Relaxed surfaces of La2ThScNi4 (Pm)

Miller indices refer to the conventional cell with roughly a = 5.3 Å, b = 4.5 Å, c = 7.4 Å, beta = 109.7°. A slab's termination, or an adsorbate's site, needn't be the most stable one. Unless it was free, the lattice is the bulk crystal's, which may come from another functional.

A (100) slab (6 La, 12 Ni, 3 Sc and 3 Th atoms), relaxed in r2SCAN with the first 8 atoms held:
24
Lattice="4.4557 0 0 0 7.4661 0 0 0 28.3367" pbc="T T F"
La 0 1.803 12.799
Th 0 5.377 12.775
Ni 2.228 3.787 13.472
Ni 2.228 7.08 13.476
Ni 0 3.988 15.012
Ni 0 6.889 15.027
La 2.228 1.667 15.51
Sc 2.228 5.431 15.561
Th 0 3.629 7.906
La 0 7.366 7.869
Ni 2.228 1.931 8.579
Ni 2.228 5.33 8.593
Ni 0 2.143 10.001
Ni 0 5.11 10.059
Sc 2.228 3.624 10.594
La 2.228 7.342 10.591
La 0 3.619 17.709
Th 0 7.161 17.739
Ni 2.228 1.514 18.474
Ni 2.228 5.546 18.481
Ni 0 1.387 19.751
Ni 0 5.737 19.897
Sc 2.228 7.309 20.391
La 2.228 3.595 20.52

A (11-2) slab (8 La, 16 Ni, 4 Sc and 4 Th atoms), relaxed in r2SCAN with the first 16 atoms held:
32
Lattice="6.9021 0 0 -0.7945 8.713 0 0 0 25.2512" pbc="T T F"
Ni 2.122 6.926 10.561
Sc 1.482 0.474 11.014
La 4.491 4.818 10.977
Ni 6.176 2.038 11.168
Th 4.137 8.462 11.546
Ni -0.38 6.831 11.627
La 1.142 4.021 11.67
Ni 3.58 2.196 11.949
Ni 0.04 0.229 13.302
La 1.615 6.834 13.718
Sc 5.508 2.49 13.755
Ni 3.3 4.055 13.909
Th 2.056 1.766 14.287
Ni 4.44 0.134 14.368
La 5.168 6.037 14.411
Ni 0.704 4.213 14.69
La 0.506 2.701 8.204
Ni 4.901 4.72 8.364
Sc 3.501 7.125 8.355
Ni 2.138 0.019 8.626
Th 0.074 6.468 8.808
La 3.994 1.958 8.909
Ni 2.394 4.812 8.983
Ni 6.397 0.181 9.221
Ni 4.125 2.256 16.045
La 6.441 0.24 16.435
Sc 2.699 4.525 16.439
Ni 0.462 6.204 16.39
Ni 1.552 2.171 16.86
Th 6.133 3.849 17.018
Ni 4.861 6.17 17.062
La 2.284 8.105 17.16

A (001) slab (4 La, 8 Ni, 2 Sc and 2 Th atoms), relaxed in r2SCAN with the first 6 atoms held:
16
Lattice="4.4557 0 0 0 5.2713 0 0 0 28.6248" pbc="T T F"
Ni 2.228 1.3 12.151
Ni 0 2.816 12.486
La 0 5.262 13.786
La 2.228 2.493 14.839
Ni 2.228 5.152 16.075
Ni 0 1.273 16.783
La 2.228 4.668 7.955
Ni 2.228 2.284 9.226
Ni 0 3.813 9.65
Th 0 1.154 10.386
Sc 2.228 3.806 11.328
Th 0 3.891 17.425
Sc 2.228 1.266 18.386
Ni 2.228 3.919 19.244
Ni 0 0.278 19.379
La 0 2.809 20.675

A (012) slab (8 La, 16 Ni, 4 Sc and 4 Th atoms), relaxed in r2SCAN with the first 16 atoms held:
32
Lattice="5.2713 0 0 -2.5454 11.3435 0 0 0 25.3517" pbc="T T F"
Ni 0.271 7.033 10.577
Sc 1.279 4.559 11.037
La -0.053 10.239 11.046
Ni 1.273 1.848 11.195
La 2.716 7.837 11.598
Th 3.913 2.253 11.709
Ni 4.026 5.075 11.692
Ni 2.606 11.004 12.018
Ni 0.271 3.533 13.334
Sc 1.279 1.059 13.794
La -0.053 6.738 13.803
Ni -1.272 9.691 13.952
Ni 4.026 1.575 14.449
La 2.716 4.337 14.355
Th 1.367 10.096 14.466
Ni 2.606 7.503 14.775
La 2.372 2.531 8.238
Sc 1.271 8.044 8.376
Ni 0.004 10.571 8.408
Ni 1.334 5.379 8.646
La 5.214 0.009 8.908
Th 3.95 5.746 8.892
Ni -1.299 8.487 9.015
Ni -0.172 3.132 9.287
Ni 0.31 0.035 16.087
Ni -1.151 6.136 16.421
La 0.018 3.24 16.533
Sc -1.215 8.877 16.487
Ni 1.451 9.361 16.983
Ni 2.592 4.182 17.126
La 2.738 0.695 17.163
Th 1.469 6.632 17.212

A (010) slab (6 La, 12 Ni, 3 Sc and 3 Th atoms), relaxed in r2SCAN with the first 8 atoms held:
24
Lattice="5.2713 0 0 -2.5454 7.0188 0 0 0 26.7792" pbc="T T F"
La 2.493 1.043 12.276
Ni -0.12 2.279 12.276
Sc 1.279 4.54 12.276
Ni -1.246 5.374 12.276
Ni 1.273 2.987 14.504
Th 3.913 3.641 14.504
Ni 0.271 5.709 14.504
La 2.716 7.009 14.504
La 2.341 0.998 7.657
Sc 1.232 4.508 7.978
Ni -0.103 2.263 8.117
Ni -1.311 5.295 8.085
Ni 0.23 5.781 10.031
Ni 1.302 2.923 10.07
Th 3.907 3.588 10.057
La 2.677 7.017 10.06
Sc 1.299 4.571 16.677
Ni -1.297 5.42 16.739
La 2.548 1.043 16.764
Ni -0.138 2.231 16.799
Ni 1.321 3.151 18.768
Th 3.911 3.712 18.832
Ni 0.407 5.589 18.816
La 0.123 0.063 18.98

A (011) slab (6 La, 12 Ni, 3 Sc and 3 Th atoms), relaxed in r2SCAN with the first 8 atoms held:
24
Lattice="5.2713 0 0 -2.5454 8.3137 0 0 0 26.3236" pbc="T T F"
Ni 1.273 2.522 11.582
Th 3.913 3.074 11.932
La -0.053 8 12.421
Ni 0.271 4.82 13.041
Ni -0.12 0.73 13.083
La 2.716 5.917 13.737
Sc 1.279 2.639 14.295
Ni 4.026 3.343 14.742
Ni 1.462 5.178 8.196
Th -1.23 5.474 8.25
La 2.43 2.204 8.575
Ni 0.266 7.234 9.329
Ni -0.134 3.173 9.39
La 5.248 0.033 9.974
Sc 1.346 5.047 10.621
Ni -1.212 5.712 10.961
Ni 1.238 0.089 15.269
Th 3.875 0.658 15.539
La 0.008 5.578 16.315
Ni 2.59 6.662 16.724
Ni 0.309 2.361 16.769
La 2.779 3.283 17.599
Sc 1.187 0.161 17.88
Ni 3.804 0.293 17.975

A (10-1) slab (6 La, 12 Ni, 3 Sc and 3 Th atoms), relaxed in r2SCAN with the first 8 atoms held:
24
Lattice="4.4557 0 0 0 7.5296 0 0 0 28.6796" pbc="T T F"
Ni 2.228 1.063 12.734
La 2.228 5.655 12.873
Th 0 2.719 13.256
Ni 0 0.201 14.026
Ni 2.228 3.54 14.904
Sc 2.228 0.926 15.388
La 0 5.634 15.835
Ni 0 2.376 15.946
La 2.228 0.494 7.795
Ni 2.228 3.129 8.141
Th 0 4.712 8.363
Ni 0 2.109 8.998
Ni 2.228 5.554 9.772
Sc 2.228 2.904 10.539
La 0 7.528 10.849
Ni 0 4.378 11.035
Ni 2.228 6.661 17.613
La 2.228 3.818 17.909
Th 0 0.796 18.123
Ni 0 5.672 19.122
Ni 2.228 1.728 19.861
Sc 2.228 6.603 20.246
Ni 0 0.469 20.603
La 0 3.277 20.926

A (12-2) slab (12 La, 24 Ni, 6 Sc and 6 Th atoms), relaxed in r2SCAN with the first 19 atoms held:
48
Lattice="8.6946 0 0 -3.3248 10.1076 0 0 0 26.9066" pbc="T T F"
Ni 5.3 0.255 11.363
Ni -0.546 3.77 11.572
Ni 3.26 5.357 11.583
Ni -2.923 8.921 11.987
Th 7.904 1.146 12.246
La 6.105 6.193 12.33
Sc 1.848 3.474 12.819
La 0.212 8.575 12.794
Ni 0.432 5.685 13.239
Ni 3.28 9.199 13.448
Ni 1.717 0.679 13.459
Ni 4.228 4.243 13.863
Th 3.036 6.576 14.121
La 4.561 1.515 14.206
La 7.364 3.896 14.67
Sc 5.675 8.904 14.695
Ni 7.583 1.006 15.115
Ni 1.737 4.521 15.323
Ni 5.543 6.108 15.335
Ni 5.813 3.084 8.474
Th 5.813 0.278 8.625
La 3.7 5.113 8.564
Ni 3.159 7.857 8.647
La -2.274 7.774 8.911
Sc -0.429 2.772 9.152
Ni 6.751 5.03 9.635
Ni 0.939 8.508 9.808
Ni 4.88 10.007 9.782
Ni 1.865 3.578 10.194
Th 0.699 5.873 10.33
La 2.289 0.811 10.363
La 5.101 3.069 11.027
Sc 3.396 8.094 11.038
Ni -0.612 9.716 15.707
Th 1.439 1.945 15.97
La -0.274 6.979 16.049
Sc 4.206 4.156 16.501
La 2.491 9.333 16.63
Ni 2.806 6.336 16.875
Ni 3.964 1.433 17.068
Ni 5.419 9.938 17.167
Ni 6.804 4.947 17.353
Th 5.279 7.24 17.857
La 6.841 2.328 18.07
Sc -0.935 9.699 18.28
La 1.167 4.734 18.439
Ni 0.943 1.835 18.472
Ni -1.015 6.925 18.607

A (12-4) slab (16 La, 32 Ni, 8 Sc and 8 Th atoms), relaxed in r2SCAN with the first 30 atoms held:
64
Lattice="11.6256 0 0 5.7236 9.9115 0 0 0 26.2921" pbc="T T F"
Ni 15.664 9.306 10.811
Th 1.116 0.096 10.928
Sc 3.944 2.267 11
La 9.776 2.317 10.975
La 6.827 0.074 11.051
Ni 9.569 9.313 11.148
Ni 6.578 2.819 11.319
Ni 5.869 7.769 12.112
Ni 2.885 4.365 12.241
Th 5.686 5.067 12.359
Sc 8.513 7.238 12.43
La 14.346 7.288 12.406
La 11.396 5.045 12.482
Ni 8.415 4.373 12.578
Ni 11.147 7.79 12.749
Ni 4.715 2.829 13.543
Ni 7.454 9.337 13.672
Th 4.532 0.127 13.79
La 1.566 2.348 13.837
La 10.242 0.105 13.912
Sc 7.359 2.297 13.861
Ni 12.984 9.344 14.009
Ni 9.993 2.85 14.18
Ni 9.284 7.8 14.973
Ni 6.3 4.396 15.103
Th 9.101 5.098 15.22
La 3.186 5.076 15.343
La 6.136 7.319 15.267
Sc 11.929 7.269 15.292
Ni 11.83 4.403 15.44
La 8.976 9.84 8.137
La 6.184 2.338 8.153
Th 14.992 9.874 8.174
Sc 12.085 2.26 8.262
Ni 9.359 2.73 8.422
Ni 12.287 9.451 8.38
Ni 6.071 9.487 8.486
Ni 3.101 2.604 8.646
Th 14.011 5.013 9.352
Ni 11.15 4.328 9.454
La 10.973 7.138 9.49
Ni 13.999 7.759 9.52
La 7.962 5.109 9.569
Sc 5.12 7.22 9.603
Ni 5.066 4.334 9.751
Ni 7.762 7.787 9.894
Ni 12.935 2.912 10.689
Ni 14.546 7.912 15.592
Ni 8.089 2.854 16.398
Ni 10.848 9.351 16.488
La 4.989 2.296 16.711
Sc 10.731 2.329 16.686
La 1.991 0.148 16.824
Th 7.932 0.191 16.758
Ni 1.86 2.932 16.775
Ni 16.339 9.368 16.766
Ni 12.736 7.678 17.648
Ni 9.769 4.593 17.737
Ni 3.587 4.584 17.911
Ni 6.495 7.784 17.851
Sc 15.36 7.283 18.011
La 6.72 5.007 18.112
Th 12.562 5.035 18.065
La 9.761 7.409 18.11

A (310) slab (14 La, 28 Ni, 7 Sc and 7 Th atoms), relaxed in r2SCAN with the first 25 atoms held:
56
Lattice="7.4661 0 0 1.7971 14.256 0 0 0 27.1646" pbc="T T F"
La 1.928 2.873 11.28
Sc 5.63 2.856 11.327
Ni 4.171 5.13 11.601
Ni 7.072 5.135 11.587
Ni 3.981 11.936 12.47
Ni 7.274 11.937 12.466
Th 3.886 0.012 12.587
La 7.46 0.004 12.609
La 1.928 7.051 12.829
Sc 5.63 7.033 12.876
Ni 4.171 9.308 13.149
Ni 7.072 9.313 13.136
Ni 2.183 1.858 14.019
Ni 5.477 1.859 14.015
Th 3.886 4.19 14.136
La 7.46 4.182 14.158
La 1.928 11.229 14.377
Sc 5.63 11.211 14.425
Ni 4.171 13.486 14.698
Ni 7.072 13.491 14.685
Ni 2.183 6.036 15.568
Ni 5.477 6.037 15.564
Th 3.886 8.368 15.685
La 7.46 8.36 15.707
Sc 3.832 1.133 15.974
Ni 4.316 0.024 7.825
Ni 6.982 0.028 7.817
La 1.912 2.087 7.882
Th 5.642 2.215 8.058
Ni 3.88 3.751 9.43
Ni 7.394 3.768 9.431
La 1.907 6.031 9.464
La 3.753 13.214 9.462
Th 5.638 5.984 9.575
Sc 7.463 13.407 9.777
Ni 3.944 1.117 10.027
Ni 7.357 1.151 9.984
Ni 3.936 7.73 10.981
Ni 7.33 7.73 10.998
La 1.871 10.037 11.092
Th 5.639 10.025 11.093
La 7.574 1.252 16.007
Ni 2.252 3.497 16.065
Ni 5.372 3.461 16.157
Ni 1.986 10.11 17.081
Ni 5.612 10.097 17.113
Th 3.853 12.194 17.241
Sc 3.812 5.334 17.426
La 7.445 12.299 17.457
La 7.516 5.205 17.598
Ni 2.072 7.524 17.567
Ni 5.522 7.487 17.673
Sc 3.777 9.043 18.881
La 7.518 9.088 19.175
Ni 2.46 11.173 19.216
Ni 5.059 11.219 19.254

A (20-1) slab (8 La, 16 Ni, 4 Sc and 4 Th atoms), relaxed in r2SCAN with the first 12 atoms held:
32
Lattice="4.4557 0 0 0 14.0388 0 0 0 26.1864" pbc="T T F"
La 2.228 5.911 11.705
Ni 2.228 11.694 11.712
La 0 13.981 11.851
Ni 0 8.259 12.058
Th 0 3.294 13.091
Sc 2.228 9.415 13.081
Ni 0 10.968 13.096
Ni 2.228 1.56 13.182
Ni 2.228 4.64 14.347
La 2.228 12.896 14.34
La 0 6.928 14.487
Ni 0 1.205 14.694
Th 0 3.472 7.884
Ni 2.228 1.893 8.174
La 2.228 13.336 8.834
Ni 2.228 4.724 9.081
La 0 6.982 9.175
Ni 0 1.232 9.335
Sc 2.228 2.514 10.501
Ni 0 4.147 10.454
Th 0 10.394 10.549
Ni 2.228 8.548 10.586
Sc 2.228 2.41 15.639
Ni 0 4.081 15.615
Th 0 10.253 15.653
Ni 2.228 8.393 15.81
Ni 2.228 11.739 16.972
La 2.228 5.78 17.057
Ni 0 8.117 17.193
La 0 13.6 17.342
Ni 0 10.866 18.05
Sc 2.228 9.368 18.187

A (014) slab (14 La, 28 Ni, 7 Sc and 7 Th atoms), relaxed in r2SCAN with the first 23 atoms held:
56
Lattice="5.2713 0 0 -2.5454 19.1549 0 0 0 28.538" pbc="T T F"
Ni 1.273 13.532 12.078
Ni -0.12 11.2 12.236
La -0.01 4.142 12.555
La 2.493 6.601 12.718
Th -1.359 13.772 12.687
Sc 1.279 16.174 12.707
Ni 0.271 18.675 12.978
Ni -1.246 16.479 13.483
Ni 1.273 9.386 13.71
Ni -0.12 7.054 13.868
La 2.716 19.151 14.187
Th 3.913 9.626 14.319
Sc 1.279 12.028 14.34
La 2.493 2.455 14.351
Ni 0.271 14.529 14.611
Ni -1.246 12.334 15.115
Ni 1.273 5.24 15.343
Ni -0.12 2.908 15.501
La 2.716 15.005 15.82
Th 3.913 5.48 15.952
Sc 1.279 7.882 15.972
La -0.053 17.464 15.983
Ni 0.271 10.384 16.244
La 4.599 0.064 7.996
Ni 3.849 2.69 9.103
Ni 2.23 0.51 9.213
Th 1.191 3.021 9.317
Sc 3.792 5.331 9.549
La 2.101 15.008 9.58
Ni 1.213 5.563 10.259
Ni 2.563 7.728 10.292
Ni 1.27 17.669 10.354
Ni -0.297 15.417 10.768
La -0.025 8.315 10.996
Th -1.387 17.92 11.004
La 2.428 10.893 11.068
Sc 3.832 1.185 11.167
Ni 2.778 3.695 11.346
Ni 1.303 1.479 11.761
Ni 3.955 8.203 16.818
Ni 1.241 1.13 16.909
Ni 2.518 17.954 17.226
Th 3.872 1.442 17.446
La 2.689 10.713 17.437
La -0.009 13.351 17.628
Sc 1.262 3.798 17.674
Ni 0.285 6.219 17.782
Ni -1.195 16.124 18.308
Ni 2.547 14.042 18.418
Ni 3.918 4.096 18.496
La 2.829 6.651 18.999
Sc -1.202 18.76 19.1
Th 1.455 16.392 19.256
Ni 0.29 2.01 19.351
Ni 1.424 19.045 19.596
La 2.835 2.476 20.551
